Relaxed surfaces of TeSnGa2 (I-42d)

Miller indices refer to the conventional cell with roughly a = 6.2 Å, c = 12.3 Å. A slab's termination, or an adsorbate's site, needn't be the most stable one. Unless it was free, the lattice is the bulk crystal's, which may come from another functional.

A (110) slab (12 Ga, 6 Sn and 6 Te atoms), relaxed in r2SCAN+rVV10:
24
Lattice="7.5877 0 0 -2.5862 7.1333 0 0 0 25.3273" pbc="T T F"
Sn -2.329 7.099 6.654
Te 2.459 3.538 7.213
Ga 3.002 6.122 7.702
Ga 0.079 2.359 7.782
Ga -1.519 6.249 9.084
Te 3.698 0.035 9.343
Ga 3.712 2.767 9.495
Sn 6.171 3.65 9.487
Te 7.496 0.091 11.445
Ga -0.093 2.848 11.607
Sn 2.415 3.601 11.609
Ga 2.373 6.224 11.618
Sn 3.708 0.035 13.718
Ga 3.666 2.657 13.709
Ga -1.386 6.414 13.72
Te 6.203 3.658 13.882
Sn 7.464 0.083 15.84
Ga 2.419 6.333 15.833
Te 2.405 3.602 15.985
Ga -0.226 2.682 16.243
Ga -1.214 5.926 17.545
Ga 4.295 2.555 17.626
Te 1.166 7.104 18.115
Sn -1.036 3.532 18.673

A (110) slab (24 Ga, 12 Sn and 12 Te atoms), relaxed in r2SCAN+rVV10:
48
Lattice="8.712 0 0 0 12.4255 0 0 0 27.3481" pbc="T T F"
Te 8.373 12.334 7.115
Sn 3.712 0.564 7.383
Ga 6.302 1.201 7.889
Ga 2.466 6.537 8.667
Ga 0.428 4.854 9.044
Te 2.545 2.725 9.183
Sn 6.682 3.53 9.228
Te 6.369 9.281 9.156
Ga 8.599 10.767 9.231
Ga 4.249 10.996 9.243
Ga 4.326 4.789 9.305
Sn 2.116 9.266 9.292
Ga 6.773 1.677 11.279
Sn 0.085 12.351 11.359
Ga 2.197 1.479 11.543
Sn 4.336 6.315 11.53
Te 8.677 6.333 11.524
Ga 6.394 7.953 11.489
Te 4.475 0.026 11.595
Ga 2.217 7.887 11.563
Ga 4.203 4.634 13.538
Sn 2.11 3.087 13.611
Te 6.556 3.222 13.562
Ga 8.609 10.995 13.6
Ga 0.103 4.782 13.748
Sn 6.603 9.299 13.737
Te 2.156 9.435 13.786
Ga 4.509 10.847 13.81
Te 0.035 0.12 15.824
Sn 4.376 0.102 15.818
Ga 6.495 1.675 15.785
Te 4.237 6.239 15.753
Ga 6.515 7.691 15.805
Ga 2.318 1.741 15.859
Sn 8.627 6.139 15.989
Ga 1.939 7.89 16.069
Ga 4.386 11.002 18.043
Sn 6.596 3.053 18.056
Ga 0.113 4.555 18.117
Ga 4.463 4.783 18.106
Sn 2.03 9.742 18.12
Te 2.343 3.068 18.192
Te 6.167 8.937 18.165
Ga 8.284 11.067 18.304
Ga 6.246 0.324 18.681
Ga 2.41 7.413 19.459
Sn 5 6.777 19.965
Te 0.339 6.121 20.233

A (102) slab (20 Ga, 10 Sn and 10 Te atoms), relaxed in r2SCAN+rVV10:
40
Lattice="6.1603 0 0 0 17.4983 0 0 0 23.1868" pbc="T T F"
Sn 0.241 4.404 6.665
Sn 0.192 8.847 6.657
Te 6.159 13.183 7.176
Te 0.017 17.475 7.208
Ga 5.128 6.653 7.518
Ga 5.051 2.397 7.736
Ga 4.891 10.795 7.694
Ga 4.826 15.298 7.937
Ga 1.356 8.828 9.075
Ga 1.228 4.424 9.168
Te 2.981 6.587 9.277
Te 2.946 2.2 9.44
Sn 2.916 10.925 9.383
Ga 1.482 13.112 9.455
Sn 2.847 15.331 9.589
Ga 1.382 17.481 9.582
Sn 6.062 4.417 11.445
Ga 4.499 6.528 11.544
Te 6.029 8.801 11.501
Ga 4.63 2.224 11.593
Ga 4.346 10.974 11.593
Ga 4.499 15.419 11.642
Sn 6.062 0.032 11.741
Te 6.029 13.146 11.686
Ga 1.382 4.466 13.605
Sn 2.847 6.616 13.598
Te 2.946 2.249 13.747
Ga 1.482 8.835 13.732
Sn 2.916 11.022 13.804
Te 2.981 15.36 13.91
Ga 1.228 0.025 14.018
Ga 1.356 13.119 14.112
Ga 4.826 6.649 15.25
Ga 5.051 2.052 15.451
Ga 4.891 11.152 15.493
Ga 5.128 15.294 15.669
Te 0.017 4.472 15.979
Te 6.159 8.764 16.011
Sn 0.241 0.045 16.522
Sn 0.192 13.1 16.529

A (112) slab (12 Ga, 6 Sn and 6 Te atoms), relaxed in r2SCAN+rVV10 with the first 8 atoms held:
24
Lattice="7.5877 0 0 0 8.712 0 0 0 22.3694" pbc="T T F"
Ga 0.067 4.277 10.707
Ga 3.86 6.613 10.707
Ga 7.564 0.079 10.835
Ga 3.77 2.099 10.835
Sn 5.087 0 11.663
Sn 1.293 2.178 11.663
Te 5.087 4.356 11.663
Te 1.293 6.534 11.663
Ga 2.682 0.212 6.584
Ga 6.476 1.966 6.584
Sn 0.132 4.056 8.04
Ga 2.713 4.51 7.954
Ga 6.507 6.38 7.954
Sn 3.925 6.835 8.04
Te 4.071 2.19 8.198
Te 0.277 8.7 8.198
Ga 4.931 0.164 14.321
Ga 1.138 2.014 14.321
Ga 5.099 4.363 14.388
Ga 1.305 6.527 14.388
Sn 2.493 4.199 14.756
Sn 6.287 6.691 14.756
Te 6.288 2.191 15.432
Te 2.494 8.699 15.432

A (111) slab (20 Ga, 10 Sn and 10 Te atoms), relaxed in r2SCAN+rVV10 with the first 16 atoms held:
40
Lattice="8.712 0 0 -4.356 13.1669 0 0 0 24.1172" pbc="T T F"
Ga 4.435 0.771 10.223
Ga -0.079 0.719 10.371
Te 2.178 2.211 10.811
Sn 6.534 2.211 10.811
Ga -2.257 10.286 11.251
Ga 2.257 10.234 11.399
Te 0 11.726 11.839
Sn 4.356 11.726 11.839
Ga 0.079 6.634 12.278
Ga 4.277 6.582 12.427
Te -2.178 8.074 12.866
Sn 2.178 8.074 12.866
Ga 6.455 2.982 13.306
Ga 2.257 2.93 13.455
Te 0 4.422 13.894
Sn 4.356 4.422 13.894
Sn 4.23 0.695 7.511
Ga 4.277 7.862 7.571
Te 0.058 0.151 7.757
Ga -1.918 11.955 7.958
Ga 1.935 12.234 7.99
Ga 2.426 4.159 8.632
Sn -2.437 9.504 8.706
Te 2.188 9.634 8.764
Ga -0.163 8.259 8.933
Sn 0.358 5.802 9.724
Ga 6.712 4.648 9.825
Te 4.384 5.963 9.8
Ga 4.084 12.35 14.408
Ga -0.032 12.577 14.44
Sn 1.944 0.566 14.49
Te 6.463 0.859 15.094
Ga 2.328 8.833 15.407
Sn 0.072 10.135 15.425
Ga -2.202 8.748 15.551
Ga 4.579 5.744 16.114
Ga -0.186 5.972 16.117
Te 4.37 10.345 16.156
Te 2.232 6.717 17.047
Sn -2.235 6.914 17.547

A (116) slab (24 Ga, 12 Sn and 12 Te atoms), relaxed in r2SCAN+rVV10 with the first 16 atoms held:
48
Lattice="8.712 0 0 0 14.4697 0 0 0 24.1329" pbc="T T F"
Sn 0 2.668 10.881
Te 4.356 2.668 10.881
Sn 2.178 9.902 10.881
Te 6.534 9.902 10.881
Ga 4.435 5.372 11.314
Ga 6.455 12.607 11.314
Ga 8.633 5.23 11.382
Ga 2.257 12.465 11.382
Te 2.178 5.968 12.751
Sn 6.534 5.968 12.751
Te 0 13.203 12.751
Sn 4.356 13.203 12.751
Ga 0.079 1.438 13.185
Ga 2.099 8.673 13.185
Ga 4.277 1.296 13.252
Ga 6.613 8.531 13.252
Sn 1.473 3.131 6.747
Sn 0.705 10.366 6.747
Te 7.18 3.298 7.079
Te 3.71 10.533 7.079
Ga 2.138 5.397 7.917
Ga 0.04 12.632 7.917
Ga 6.563 5.561 8.169
Ga 4.327 12.795 8.169
Sn 4.269 6.592 8.931
Sn 6.621 13.827 8.931
Te 0.06 6.741 9.05
Te 2.118 13.976 9.05
Ga 2.062 2.369 9.329
Ga 0.116 9.604 9.329
Ga 6.652 1.966 9.478
Ga 4.238 9.201 9.478
Te 6.553 2.029 14.58
Sn 2.224 2.141 14.612
Te 4.337 9.264 14.58
Sn 8.666 9.376 14.612
Ga 6.41 4.882 15.154
Ga 4.48 12.117 15.154
Ga 2.346 4.669 15.281
Ga 8.544 11.904 15.281
Ga 1.144 0.432 16.227
Ga 1.034 7.666 16.227
Ga 7.371 0.014 16.35
Ga 3.519 7.248 16.35
Te 0.032 5.241 16.526
Te 2.146 12.475 16.526
Sn 4.474 4.919 17
Sn 6.416 12.154 17

A (211) slab (16 Ga, 8 Sn and 8 Te atoms), relaxed in r2SCAN+rVV10 with the first 13 atoms held:
32
Lattice="7.5877 0 0 0.0854 11.5527 0 0 0 24.6054" pbc="T T F"
Ga 5.196 10.647 10.214
Te 6.38 5.786 10.502
Ga 3.813 6.641 10.935
Te 5.087 1.661 11.175
Ga 2.52 2.576 11.462
Sn 3.879 9.089 11.847
Ga 1.402 9.885 12.086
Sn 2.586 4.964 12.519
Ga 0.109 5.701 12.904
Te 1.293 0.84 13.192
Ga 6.314 1.696 13.625
Te 0.085 8.268 13.864
Ga 5.106 9.183 14.152
Sn 4.99 2.632 6.891
Te 4.187 11.418 7.753
Ga 2.966 3.915 8.024
Te 2.817 6.569 8.345
Ga 1.658 0.169 8.607
Sn 1.095 2.595 9.226
Ga 6.155 3.259 9.26
Ga 0.547 7.443 9.363
Sn 0.141 9.995 9.752
Sn 6.413 4.165 14.629
Ga 3.927 4.968 14.786
Sn 4.908 0.081 15.194
Ga 2.332 0.668 15.801
Te 4.09 7.4 15.919
Ga 0.752 5.258 16.161
Ga 1.429 7.848 16.309
Te 2.634 3.39 16.635
Ga 6.938 11.045 16.816
Sn 1.644 10.268 17.733
